Relaxed surfaces of TiSn2 (P6222)

Miller indices refer to the conventional cell with roughly a = 5.3 Å, c = 7.4 Å. A slab's termination, or an adsorbate's site, needn't be the most stable one. Unless it was free, the lattice is the bulk crystal's, which may come from another functional.

A (11-21) slab (30 Sn and 15 Ti atoms), relaxed in r2SCAN:
45
Lattice="9.2083 0 0 4.4973 8.0354 0 0 0 25.7022" pbc="T T F"
Sn 7.255 5.257 7.338
Sn 5.744 7.923 7.382
Sn 6.709 0.591 7.669
Sn 3.948 5.614 7.657
Ti 8.967 2.529 7.763
Sn 2.676 2.366 7.941
Ti 5.448 3.168 7.988
Sn 10.134 5.005 8.192
Ti 8.567 7.654 8.373
Sn 8.83 0.638 9.871
Sn 7.363 3.449 9.986
Ti 5.823 6.092 9.983
Ti 11.33 6.653 10.132
Sn 3.692 4.057 10.244
Sn 5.369 1.293 10.323
Ti 10.136 3.195 10.647
Sn 2.5 0.6 10.72
Sn 8.608 5.928 10.753
Sn 4.136 6.965 12.374
Ti 7.295 1.609 12.484
Sn 5.693 4.294 12.483
Ti 3.702 2.194 12.851
Sn 11.376 4.81 12.851
Sn 9.743 7.596 12.851
Sn 0.897 1.482 13.219
Ti 6.955 6.808 13.218
Sn 8.535 4.146 13.329
Sn 11.753 7.772 14.949
Sn 5.68 2.465 14.982
Ti 4.183 5.104 15.055
Sn 3.673 0.299 15.379
Sn 2.081 3.112 15.458
Ti 9.791 5.75 15.57
Ti 8.472 2.247 15.719
Sn 5.316 7.647 15.716
Sn 7.053 4.994 15.831
Ti 5.77 0.615 17.329
Sn 11.814 5.99 17.51
Ti 1.999 1.145 17.714
Sn 4.053 3.174 17.761
Ti 5.336 5.798 17.939
Sn 9.805 3.65 18.045
Sn 8.13 6.822 18.033
Sn 6.914 3.21 18.32
Sn 8.502 0.59 18.365

A (10-10) slab (36 Sn and 18 Ti atoms), relaxed in r2SCAN:
54
Lattice="5.3777 0 0 0 14.9496 0 0 0 28.6718" pbc="T T F"
Ti 2.689 4.983 7.863
Sn 3.75 2.395 7.995
Sn 1.627 7.571 7.995
Sn 1.681 0.086 8.235
Sn 3.696 9.88 8.235
Sn 0 4.983 8.797
Sn 0 12.458 8.835
Ti 4.219 0.037 9.651
Ti 1.159 9.93 9.651
Ti 1.29 2.623 9.759
Ti 4.088 7.343 9.759
Sn 2.689 12.458 10.326
Sn 2.689 4.983 10.638
Sn 4.08 2.504 11.107
Sn 1.298 7.463 11.107
Sn 1.353 0.026 11.179
Sn 4.024 9.941 11.179
Ti 0 12.458 11.92
Ti 0 4.983 11.984
Sn 4.062 0.029 12.755
Sn 1.322 2.512 12.814
Sn 4.056 7.455 12.814
Sn 1.315 9.938 12.755
Sn 2.689 12.458 13.515
Sn 2.689 4.983 13.698
Ti 1.354 0.006 14.28
Ti 4.023 9.961 14.28
Ti 4.043 2.486 14.392
Ti 1.335 7.481 14.392
Sn 0 12.458 14.973
Sn 0 4.983 15.157
Sn 1.374 2.463 15.917
Sn 4.004 7.503 15.917
Sn 1.367 9.986 15.858
Sn 4.011 14.93 15.858
Ti 2.689 12.458 16.687
Ti 2.689 4.983 16.751
Sn 4.042 2.466 17.493
Sn 1.336 7.501 17.493
Sn 3.987 9.978 17.565
Sn 1.391 14.938 17.565
Sn 0 12.458 18.034
Sn 0 4.983 18.346
Ti 1.399 10.098 18.913
Ti 3.979 14.818 18.913
Ti 1.53 2.455 19.021
Ti 3.848 7.511 19.021
Sn 2.689 4.983 19.836
Sn 2.689 12.458 19.875
Sn 4.37 2.406 20.437
Sn 1.007 7.561 20.437
Sn 1.062 0.096 20.677
Sn 4.316 9.87 20.677
Ti 0 12.458 20.808

A (11-20) slab (48 Sn and 24 Ti atoms), relaxed in r2SCAN:
72
Lattice="7.4748 0 0 0 18.6291 0 0 0 25.4555" pbc="T T F"
Sn 7.375 11.14 7.473
Sn 0.099 16.803 7.473
Ti 0 13.972 7.693
Sn 2.23 0.867 8.53
Sn 2.344 4.092 8.541
Sn 5.131 5.222 8.541
Sn 5.245 8.448 8.53
Sn 2.532 13.172 8.47
Sn 4.943 14.771 8.47
Sn 2.601 10.064 8.713
Sn 4.873 17.879 8.713
Ti 4.598 2.294 8.975
Ti 2.877 7.02 8.975
Ti 4.955 11.718 8.98
Ti 2.52 16.226 8.98
Sn 7.403 2.768 9.575
Sn 0.072 6.547 9.575
Ti 0.088 9.448 9.96
Ti 7.387 18.495 9.96
Sn 0.109 12.4 10.142
Sn 7.366 15.544 10.142
Ti 2.57 2.349 11.233
Ti 4.904 6.966 11.233
Sn 5.03 3.902 11.331
Sn 2.445 5.413 11.331
Sn 5.083 10.034 11.326
Sn 2.392 17.909 11.326
Sn 4.943 0.715 11.402
Sn 2.532 8.6 11.402
Ti 2.579 11.639 11.378
Ti 4.896 16.304 11.378
Sn 5.015 13.201 11.478
Sn 2.46 14.743 11.478
Sn 0.013 1.66 12.529
Ti 0 4.657 12.55
Sn 7.461 7.654 12.529
Sn 7.461 10.975 12.926
Ti 0 13.972 12.906
Sn 0.013 16.969 12.926
Sn 2.46 3.886 13.977
Sn 5.015 5.428 13.977
Sn 2.392 0.72 14.129
Ti 4.896 2.325 14.078
Ti 2.579 6.99 14.078
Sn 5.083 8.595 14.129
Sn 2.532 10.029 14.054
Sn 2.445 13.216 14.125
Sn 5.03 14.727 14.125
Sn 4.943 17.914 14.054
Ti 4.904 11.663 14.223
Ti 2.57 16.28 14.223
Sn 7.366 3.086 15.313
Sn 0.109 6.229 15.313
Ti 7.387 0.134 15.495
Ti 0.088 9.181 15.495
Sn 0.072 12.082 15.88
Sn 7.403 15.861 15.88
Ti 2.52 2.403 16.476
Ti 4.955 6.911 16.476
Ti 2.877 11.609 16.48
Ti 4.598 16.335 16.48
Sn 4.873 0.75 16.743
Sn 2.601 8.565 16.743
Sn 5.245 10.181 16.926
Sn 5.131 13.407 16.914
Sn 2.344 14.537 16.914
Sn 2.23 17.762 16.926
Sn 4.943 3.858 16.986
Sn 2.532 5.457 16.986
Ti 0 4.657 17.762
Sn 0.099 1.826 17.982
Sn 7.375 7.489 17.982

A (0001) slab (12 Sn and 6 Ti atoms), relaxed in r2SCAN:
18
Lattice="5.3777 0 0 -2.6889 4.6573 0 0 0 27.158" pbc="T T F"
Sn 0.074 1.616 7.226
Sn 2.615 3.041 7.226
Ti 2.689 0 7.529
Sn 4.041 0.806 9.819
Sn -1.352 3.852 9.819
Ti 1.344 2.329 9.869
Sn 1.374 0.781 12.334
Ti -1.344 2.329 12.316
Sn 1.315 3.876 12.334
Ti 2.689 0 14.842
Sn -0.011 1.581 14.824
Sn 2.7 3.077 14.824
Sn 4.012 0.755 17.339
Ti 1.344 2.329 17.289
Sn -1.323 3.902 17.339
Ti -1.344 2.329 19.629
Sn 1.362 0.872 19.932
Sn 1.326 3.785 19.932
